Relaxed surfaces of Ru2HfSi (Fm-3m)

Miller indices refer to the conventional cell with roughly a = 6.2 Å. A slab's termination, or an adsorbate's site, needn't be the most stable one. Unless it was free, the lattice is the bulk crystal's, which may come from another functional.

A (110) slab (7 Hf, 14 Ru and 7 Si atoms), relaxed in r2SCAN:
28
Lattice="4.3459 0 0 0 6.146 0 0 0 28.0376" pbc="T T F"
Hf 0 0 7.376
Ru 2.173 1.618 7.603
Si 0 3.073 7.569
Ru 2.173 4.528 7.603
Si 2.173 0 9.56
Ru 0 1.499 9.643
Ru 0 4.647 9.643
Hf 2.173 3.073 9.713
Hf 0 0 11.828
Ru 2.173 1.53 11.861
Si 0 3.073 11.861
Ru 2.173 4.616 11.861
Si 2.173 0 14.019
Ru 0 1.533 14.019
Hf 2.173 3.073 14.019
Ru 0 4.613 14.019
Hf 0 0 16.21
Ru 2.173 1.53 16.177
Si 0 3.073 16.176
Ru 2.173 4.616 16.177
Hf 2.173 3.073 18.325
Ru 0 1.499 18.394
Ru 0 4.647 18.394
Si 2.173 0 18.477
Ru 2.173 1.618 20.434
Ru 2.173 4.528 20.434
Si 0 3.073 20.469
Hf 0 0 20.662

A (331) slab (16 Hf, 32 Ru and 16 Si atoms), relaxed in r2SCAN:
64
Lattice="8.6917 0 0 2.1729 9.4716 0 0 0 26.2799" pbc="T T F"
Si 4.331 2.847 7.792
Ru 2.335 1.412 8.013
Ru 6.351 1.441 8.001
Hf 2.163 9.308 8.186
Hf 6.527 9.32 8.154
Ru 4.329 7.81 8.703
Ru 8.712 7.853 8.719
Si 2.195 6.463 8.988
Si 6.496 6.465 8.988
Ru 4.343 4.991 9.258
Ru 8.693 5.18 9.355
Hf 2.104 3.541 9.453
Hf 6.585 3.544 9.452
Ru 8.695 1.907 9.905
Ru 4.346 1.967 10.017
Si 2.188 0.481 10.273
Si 6.508 0.502 10.268
Ru 2.178 8.491 10.668
Ru 6.513 8.507 10.677
Hf 4.346 6.964 11.076
Hf 8.69 7 11.112
Ru 2.178 5.468 11.396
Ru 6.513 5.469 11.4
Si 4.354 3.979 11.648
Si 8.684 3.986 11.643
Ru 2.167 2.521 12.002
Ru 6.523 2.53 12.01
Hf 8.693 1.047 12.407
Hf 4.343 1.041 12.46
Ru 4.34 9.001 12.766
Ru 8.697 9.026 12.775
Si 2.192 7.475 13.142
Si 6.499 7.48 13.138
Ru 8.686 5.929 13.505
Ru 4.351 5.954 13.514
Hf 2.176 4.443 13.82
Hf 6.517 4.436 13.873
Ru 4.352 2.962 14.278
Ru 8.688 2.954 14.27
Si 2.165 1.505 14.632
Si 6.526 1.498 14.637
Ru 0.006 0.015 14.88
Ru 4.341 0.016 14.884
Hf 4.345 7.991 15.204
Hf 8.693 7.955 15.168
Ru 2.179 6.448 15.603
Ru 6.513 6.464 15.612
Si 4.331 5.003 16.007
Si 8.703 4.981 16.012
Ru 2.173 3.517 16.263
Ru 6.516 3.577 16.374
Hf 4.415 1.942 16.827
Hf 8.626 1.939 16.828
Ru 6.517 0.303 16.925
Ru 2.176 0.493 17.022
Si 2.196 8.49 17.292
Si 6.497 8.492 17.292
Ru 4.363 7.145 17.577
Ru 8.672 7.102 17.561
Hf 2.165 5.635 18.126
Hf 6.529 5.647 18.094
Ru 8.86 4.043 18.279
Ru 4.184 4.071 18.266
Si 2.187 2.637 18.488

A (100) slab (10 Hf, 20 Ru and 10 Si atoms), relaxed in r2SCAN:
40
Lattice="6.146 0 0 0 6.146 0 0 0 30.3649" pbc="T T F"
Ru 1.536 1.536 7.756
Ru 1.536 4.609 7.756
Hf 6.029 0 8.905
Hf 3.19 3.073 8.905
Si 2.918 0 9.114
Si 0.155 3.073 9.114
Ru 4.609 1.536 10.541
Ru 4.609 4.609 10.541
Ru 1.536 1.536 10.567
Ru 1.536 4.609 10.567
Hf 3.081 0 12.108
Si 6.14 0 12.1
Si 3.079 3.073 12.1
Hf 6.138 3.073 12.108
Ru 1.536 1.536 13.643
Ru 4.609 1.536 13.647
Ru 1.536 4.609 13.643
Ru 4.609 4.609 13.647
Hf 0.002 0 15.182
Si 3.071 0 15.182
Si 0.002 3.073 15.182
Hf 3.071 3.073 15.182
Ru 1.536 1.536 16.722
Ru 4.609 1.536 16.718
Ru 1.536 4.609 16.722
Ru 4.609 4.609 16.718
Hf 3.081 0 18.257
Si 6.14 0 18.265
Si 3.079 3.073 18.265
Hf 6.138 3.073 18.257
Ru 1.536 1.536 19.798
Ru 4.609 1.536 19.824
Ru 1.536 4.609 19.798
Ru 4.609 4.609 19.824
Si 2.918 0 21.251
Si 0.155 3.073 21.251
Hf 6.029 0 21.46
Hf 3.19 3.073 21.46
Ru 1.536 1.536 22.609
Ru 1.536 4.609 22.609

A (210) slab (16 Hf, 32 Ru and 16 Si atoms), relaxed in r2SCAN:
64
Lattice="6.146 0 0 0 13.7428 0 0 0 25.9943" pbc="T T F"
Ru 1.434 6.13 7.771
Ru 1.639 13.001 7.771
Hf 6.058 4.137 8.189
Hf 3.161 11.008 8.189
Si 2.887 4.126 8.351
Si 0.186 10.997 8.351
Ru 1.51 2.117 8.926
Ru 4.402 2.166 8.925
Ru 1.563 8.988 8.926
Ru 4.817 9.037 8.925
Hf 6.015 0.013 9.384
Hf 3.204 6.884 9.384
Si 3.026 0.034 9.597
Si 0.047 6.906 9.597
Ru 1.494 4.826 10.276
Ru 4.604 4.82 10.252
Ru 1.579 11.697 10.276
Ru 4.615 11.691 10.252
Si 6.097 2.715 10.849
Si 3.122 9.586 10.849
Hf 3.024 2.753 10.976
Hf 0.049 9.624 10.976
Ru 1.465 0.651 11.569
Ru 4.59 0.67 11.603
Ru 1.608 7.522 11.569
Ru 4.629 7.541 11.603
Hf 0.008 5.502 12.335
Si 3.078 5.504 12.308
Hf 3.065 12.373 12.335
Si 6.141 12.375 12.308
Ru 1.522 3.439 13.014
Ru 4.624 3.432 12.98
Ru 1.551 10.31 13.014
Ru 4.595 10.304 12.98
Si 3.068 1.368 13.686
Hf 6.138 1.37 13.659
Si 0.005 8.239 13.686
Hf 3.081 8.241 13.659
Ru 1.556 6.201 14.391
Ru 4.681 6.221 14.425
Ru 1.517 13.073 14.391
Ru 4.538 13.092 14.425
Hf 3.122 4.119 15.018
Hf 6.097 10.99 15.018
Si 0.049 4.156 15.145
Si 3.024 11.028 15.145
Ru 4.652 2.046 15.718
Ru 1.542 2.052 15.743
Ru 1.531 8.923 15.743
Ru 4.567 8.917 15.718
Si 3.12 6.837 16.397
Si 6.098 13.708 16.397
Hf 0.131 6.859 16.611
Hf 2.942 13.73 16.611
Ru 1.744 4.705 17.07
Ru 4.636 4.755 17.069
Ru 1.329 11.577 17.07
Ru 4.583 11.626 17.069
Si 3.259 2.745 17.643
Si 5.96 9.617 17.643
Hf 0.088 2.735 17.805
Hf 2.985 9.606 17.805
Ru 4.712 0.742 18.223
Ru 4.507 7.613 18.223
